Relaxed surfaces of CdMg2B2 (R-3m)

Miller indices refer to the conventional cell with roughly a = 3.1 Å, c = 24.7 Å. A slab's termination, or an adsorbate's site, needn't be the most stable one. Unless it was free, the lattice is the bulk crystal's, which may come from another functional.

A (0001) slab (4 B, 2 Cd and 4 Mg atoms), relaxed in r2SCAN+rVV10 with the first 4 atoms held:
10
Lattice="3.1305 0 0 -1.5652 2.7111 0 0 0 28.3867" pbc="T T F"
B 0 0 11.295
B 0 1.807 11.328
Mg 1.565 0.904 12.954
Cd 0 1.807 15.433
Cd 0 0 7.124
Mg 1.565 0.904 9.65
Mg 0 0 17.938
B 1.565 0.904 19.596
B 0 1.807 19.575
Mg 0 0 21.259
